Relaxed structures: amorphous Co64Ta20Hf16

A learned potential made each cell by melting and quenching, and DFT then relaxed it at 0 K.

A cell of the glass, with its volume free (64 Co, 16 Hf and 20 Ta atoms), relaxed in r2SCAN:
100
Lattice="11.1042 0 0 0 11.1042 0 0 0 11.1042" pbc="T T T"
Co 0.812 2.489 0.027
Co 9.146 2.639 0.056
Co 8.847 8.43 0.05
Co 2.617 4.387 0.357
Co 4.072 9.702 0.517
Hf 10.738 4.748 0.573
Ta 11.093 7.708 0.997
Hf 3.215 7.178 1.207
Hf 6.342 7.781 1.151
Co 10.615 10.093 1.324
Hf 3.544 1.149 1.451
Co 8.685 6.601 1.739
Hf 6.838 2.507 1.836
Co 0.957 0.904 1.894
Co 10.269 2.237 2.013
Co 8.74 4.089 1.98
Co 6.61 5.217 2.04
Hf 6.064 10.685 2.091
Ta 1.962 9.768 2.166
Co 8.684 0.603 2.349
Co 1.296 5.947 2.257
Ta 1.664 3.278 2.438
Hf 4.229 4.572 2.618
Ta 8.767 9.027 2.592
Co 4.153 9.157 2.956
Co 4.827 7.006 3.244
Co 10.733 4.24 3.27
Co 4.639 2.174 3.402
Co 0.316 8.6 3.546
Ta 10.204 6.53 3.655
Co 2.275 0.888 3.848
Co 6.464 9.202 4.048
Ta 10.775 10.936 3.952
Co 8.361 4.787 4.135
Co 6.717 1.114 4.219
Hf 7.122 6.852 4.157
Hf 8.993 2.328 4.329
Ta 2.399 7.332 4.318
Co 0.508 2.425 4.545
Co 8.333 10.611 4.508
Co 1.682 4.978 4.552
Co 2.283 9.854 4.818
Hf 4.494 11.078 4.807
Hf 6.177 3.571 4.963
Co 4.328 5.667 5.079
Co 9.395 8.591 5.221
Hf 3.088 2.943 5.291
Co 4.719 8.373 5.39
Ta 10.666 4.483 5.791
Co 0.32 6.961 5.913
Co 0.832 0.701 5.982
Co 8.966 6.344 6.073
Co 6.617 10.46 6.137
Co 6.67 5.653 6.41
Ta 0.537 9.36 6.449
Co 7.699 1.569 6.506
Co 8.406 3.962 6.475
Co 5.237 1.605 6.725
Co 10.085 1.996 6.684
Co 2.679 8.112 6.761
Co 2.874 0.497 6.879
Ta 9.189 10.682 6.928
Co 4.7 4.391 7.038
Co 1.146 3.132 7.096
Ta 2.276 5.548 7.057
Co 4.613 6.818 7.158
Hf 6.983 8.136 7.209
Co 4.517 9.736 7.368
Co 9.714 7.913 7.68
Ta 6.733 3.441 8.128
Co 10.953 5.612 8.065
Ta 3.506 2.699 8.211
Co 8.416 5.718 8.25
Co 0.905 7.756 8.37
Ta 6.54 0.34 8.488
Co 1.992 9.818 8.464
Hf 0.723 1.061 8.639
Ta 9.761 3.477 8.773
Co 5.948 5.815 8.795
Co 9.05 1.061 8.904
Co 8.212 9.58 8.95
Co 3.698 5.21 9.214
Co 1.391 3.842 9.302
Ta 3.976 7.929 9.329
Ta 3.722 11.04 9.522
Ta 10.634 9.583 9.635
Co 7.163 7.489 9.749
Co 9.835 6.726 9.911
Ta 1.563 6.205 10.027
Co 5.928 9.511 10.039
Co 7.167 2.351 10.134
Co 2.93 2.131 10.398
Co 1.906 8.659 10.67
Ta 4.99 3.463 10.774
Hf 7.683 5.011 10.783
Co 5.508 0.873 10.93
Co 1.609 10.98 10.913
Co 10.486 0.776 10.979
Co 5.077 5.909 11.077
Hf 8.126 10.949 11.088

A cell of the glass, with its volume free (64 Co, 16 Hf and 20 Ta atoms), relaxed in r2SCAN:
100
Lattice="11.11 0 0 0 11.11 0 0 0 11.11" pbc="T T T"
Co 9.267 6.216 0.272
Ta 2.376 11.03 0.493
Co 4.132 4.392 0.561
Co 2.699 8.428 1.035
Ta 7.344 2.537 1.072
Co 9.273 8.612 1.141
Co 6.768 9.271 1.058
Hf 0.083 4.773 1.211
Ta 4.995 7.212 1.215
Co 2.205 2.894 1.417
Co 4.616 10.183 1.353
Ta 4.437 1.818 1.51
Co 2.527 5.871 1.458
Hf 9.04 0.042 1.634
Co 7.344 6.864 1.706
Co 0.545 7.191 1.842
Co 9.816 2.519 1.898
Co 8.427 4.661 1.93
Co 6.488 0.409 2.116
Co 0.682 0.844 2.094
Ta 0.391 9.551 2.176
Ta 5.931 4.774 2.568
Ta 9.525 6.84 2.932
Co 2.834 10.334 2.917
Co 0.744 2.975 3.167
Co 4.737 8.681 3.238
Ta 7.362 9.023 3.334
Co 3.965 6.023 3.433
Co 5.462 2.553 3.59
Ta 3.168 3.855 3.598
Co 10.036 4.218 3.636
Co 1.042 5.469 3.554
Ta 2.36 7.859 3.558
Co 9.637 9.571 3.908
Hf 7.897 3.002 4.025
Co 7.799 0.518 4.146
Co 6.132 6.953 4.126
Hf 5.211 0.049 4.236
Hf 10.326 0.949 4.429
Hf 2.293 1.252 4.443
Co 7.86 5.567 4.371
Co 0.061 7.801 4.57
Co 1.051 10.124 4.609
Co 10.277 5.791 5.242
Co 3.47 9.589 5.234
Co 4.211 7.296 5.433
Co 8.73 7.797 5.429
Hf 5.26 4.697 5.639
Co 5.881 8.976 5.575
Co 4.289 2.154 5.67
Hf 2.064 5.894 5.845
Ta 0.077 3.587 5.956
Ta 7.931 10.25 6.094
Co 1.654 8.31 6.204
Co 10.512 9.487 6.209
Ta 6.544 1.955 6.447
Co 2.601 3.536 6.429
Co 9.043 2.055 6.497
Co 0.748 1.361 6.583
Ta 8.37 4.511 6.569
Co 5.015 10.941 6.89
Hf 6.834 7.092 7.066
Ta 2.056 10.488 7.078
Hf 10.331 6.748 7.532
Co 3.16 1.549 7.587
Co 4.038 6.001 7.575
Ta 4.057 8.433 7.692
Co 8.936 9.003 7.994
Co 6.325 4.641 8.089
Co 1.513 5.042 8.239
Co 7.529 0.308 8.255
Hf 10.128 0.505 8.273
Co 1.661 7.353 8.283
Co 6.329 9.361 8.343
Co 10.198 3.427 8.429
Co 0.193 9.296 8.412
Co 1.356 2.763 8.503
Co 5.397 1.721 8.613
Hf 3.911 3.882 8.755
Ta 7.757 2.807 9.029
Co 8.513 5.485 9.051
Co 1.473 0.478 9.174
Ta 3.991 10.902 9.208
Co 5.414 6.721 9.35
Co 10.862 5.223 9.738
Co 2.217 9.22 9.755
Co 8.865 10.007 10.113
Ta 3.046 6.636 10.159
Hf 7.579 7.85 10.233
Co 3.172 2.03 10.326
Co 4.721 8.858 10.408
Co 8.968 1.348 10.546
Co 1.938 4.316 10.533
Hf 0.054 7.841 10.547
Hf 6.502 0.163 10.603
Co 5.612 2.887 10.587
Hf 0.292 2.095 10.85
Co 9.173 3.824 10.846
Ta 6.708 5.083 10.84
Co 11.041 10.519 10.869

A cell of the glass, with its volume free (64 Co, 16 Hf and 20 Ta atoms), relaxed in r2SCAN:
100
Lattice="11.1069 0 0 0 11.1069 0 0 0 11.1069" pbc="T T T"
Co 9.1 0.184 0.121
Ta 8.12 5.77 0.093
Hf 4.169 8.173 0.111
Ta 2.852 10.92 0.159
Co 0.842 3.371 0.344
Co 0.403 1.024 0.414
Hf 9.396 2.962 0.579
Co 6.839 3.516 0.672
Co 4.721 1.322 0.832
Co 10.842 5.31 1.096
Hf 1.213 7.497 1.178
Co 6.576 7.612 1.226
Co 5.349 10.085 1.304
Co 10.182 9.622 1.395
Ta 7.06 1.028 1.471
Ta 4.394 3.695 1.488
Co 2.372 2.02 1.716
Co 4.033 6.331 1.803
Co 7.664 9.685 1.863
Co 2.855 9.237 2.045
Ta 9.292 7.472 2.232
Co 9.576 0.951 2.304
Co 2.105 4.734 2.257
Co 9.056 4.771 2.501
Ta 6.658 5.576 2.632
Hf 0.933 10.94 2.683
Ta 0.366 2.893 2.831
Hf 3.967 0.309 2.993
Co 8.168 2.793 3.016
Co 5.822 2.508 3.167
Hf 5.04 8.406 3.242
Co 0.388 8.537 3.325
Co 2.596 7.183 3.518
Co 3.237 2.831 3.732
Hf 0.263 5.788 3.712
Co 7.509 8.096 3.815
Co 6.43 10.81 3.766
Hf 9.132 10.185 4.018
Ta 4.172 5.212 4.059
Co 2.423 9.479 4.375
Co 8.626 5.994 4.494
Co 10.834 1.267 4.58
Co 7.843 1.372 4.875
Ta 9.633 3.509 5.022
Co 9.973 7.903 5.02
Co 2.247 1.077 5.052
Co 6.252 6.57 5.154
Co 1.118 3.538 5.264
Hf 6.678 3.918 5.271
Ta 5.088 1.409 5.425
Co 4.248 10.247 5.448
Co 2.292 5.713 5.479
Co 1.177 7.88 5.471
Co 0.206 10.178 5.464
Ta 3.894 7.669 5.867
Ta 6.395 9.376 5.936
Co 3.493 3.404 6.061
Co 11.098 5.898 6.257
Co 8.178 7.777 6.304
Co 9.69 1.165 6.545
Co 8.973 10.021 6.619
Co 4.8 5.199 6.665
Co 0.877 1.664 6.852
Hf 8.765 5.436 7.021
Hf 2.258 10.13 7.056
Co 8.153 2.974 7.244
Co 5.558 2.766 7.417
Co 10.615 3.638 7.394
Co 6.221 7.051 7.405
Ta 7.255 0.769 7.502
Co 2.014 7.452 7.527
Co 4.963 0.157 7.736
Ta 1.811 4.8 7.678
Ta 3.192 1.782 7.909
Hf 10.493 8.025 7.922
Co 10.929 10.608 7.872
Co 4.598 8.995 8.111
Co 7.399 8.983 8.268
Hf 6.447 4.773 8.815
Hf 4.01 6.541 8.752
Co 3.855 3.975 8.85
Co 8.401 6.835 8.965
Co 8.876 10.606 9.017
Hf 10.238 1.729 9.079
Co 1.51 0.592 9.218
Co 1.298 3.1 9.2
Co 8.7 4.013 9.379
Co 2.531 9.113 9.386
Ta 10.743 5.193 9.651
Co 1.429 6.935 9.728
Co 7.761 1.782 9.829
Co 6.231 7.485 9.78
Ta 5.373 2.21 9.909
Hf 6.02 10.451 10.024
Ta 0.152 9.832 10.259
Co 2.881 2.259 10.559
Ta 8.349 8.759 10.722
Ta 2.51 5.084 10.808
Co 10.239 7.431 10.766
Co 5.34 5.586 11.077

A cell of the glass, with its volume free (64 Co, 16 Hf and 20 Ta atoms), relaxed in r2SCAN:
100
Lattice="11.1076 0 0 0 11.1076 0 0 0 11.1076" pbc="T T T"
Co 5.044 7.137 0.009
Co 10.592 1.588 0.268
Co 2.09 6.189 0.316
Co 9.507 7.95 0.347
Hf 7.486 6.328 0.413
Ta 3.137 8.487 0.7
Hf 1.294 10.827 0.996
Co 3.2 3.762 1.168
Ta 9.277 10.367 1.171
Co 3.084 1.445 1.34
Ta 6.482 8.998 1.318
Co 8.339 1.565 1.431
Hf 5.7 2.26 1.494
Co 9.945 3.485 1.566
Hf 4.776 5.482 1.806
Co 7.478 4.294 1.978
Ta 0.302 7.779 1.981
Co 1.144 2.4 2.163
Ta 1.087 4.891 2.154
Co 6.794 0.081 2.435
Ta 4.28 10.675 2.532
Co 4.609 8.004 2.613
Co 8.68 8.423 2.62
Co 10.396 1.17 2.771
Ta 9.37 5.936 2.854
Co 6.735 6.832 2.894
Co 2.632 6.794 2.996
Co 2.204 9.194 2.972
Co 10.882 9.94 3.097
Co 2.002 0.286 3.401
Co 3.539 2.243 3.461
Co 3.255 4.537 3.65
Ta 8.287 2.588 3.703
Co 5.772 3.596 3.71
Co 10.564 3.685 3.93
Co 6.161 9.279 3.969
Hf 8.49 10.514 4.193
Co 0.466 5.872 4.277
Co 7.766 5.002 4.438
Ta 5.868 1.219 4.472
Co 0.874 1.846 4.467
Co 10.024 8.128 4.645
Co 1.187 7.946 4.692
Hf 5.252 5.817 4.768
Hf 3.723 8.723 4.933
Ta 7.645 7.711 5.178
Co 9.966 1.255 5.323
Co 2.782 6.212 5.319
Ta 1.812 3.752 5.542
Co 9.609 5.879 5.576
Hf 0.404 10.254 5.574
Hf 3.288 0.72 5.705
Co 4.265 3.361 5.702
Ta 6.793 3.508 6.138
Co 7.862 1.112 6.173
Ta 6.051 10.085 6.415
Hf 9.796 3.508 6.535
Co 0.662 5.779 6.629
Co 8.919 9.988 6.689
Co 0.964 1.771 6.808
Co 7.516 5.969 6.909
Co 5.56 1.605 7.112
Hf 4.925 7.125 7.304
Ta 9.895 7.743 7.263
Hf 1.854 7.947 7.287
Co 3.037 5.2 7.406
Co 3.802 9.489 7.42
Co 7.293 8.345 7.737
Co 1.912 10.988 7.678
Co 5.295 4.438 7.871
Ta 3.247 2.649 8.046
Hf 10.106 0.786 8.098
Co 8.009 2.256 8.217
Co 0.928 3.68 8.179
Co 0.078 9.6 8.171
Co 10.213 5.381 8.298
Co 7.206 11.067 8.371
Co 4.118 0.379 8.658
Hf 7.767 4.559 8.94
Co 1.301 5.823 9.077
Co 6.213 6.582 9.258
Co 8.62 6.938 9.281
Co 3.292 7.515 9.379
Co 10.117 3.164 9.526
Hf 5.428 9.272 9.505
Ta 8.686 9.41 9.51
Co 1.577 1.133 9.601
Ta 5.987 1.954 9.589
Co 2.408 9.792 9.657
Ta 3.736 5.024 9.88
Ta 0.539 8.07 10.108
Co 8.625 0.969 10.199
Co 10.792 10.545 10.28
Co 3.77 2.394 10.414
Ta 1.325 3.313 10.755
Co 5.853 4.211 10.812
Co 8.153 3.227 10.991
Hf 10.332 5.489 10.984
Co 6.698 11.097 11.039
Co 4.206 11.069 11.064
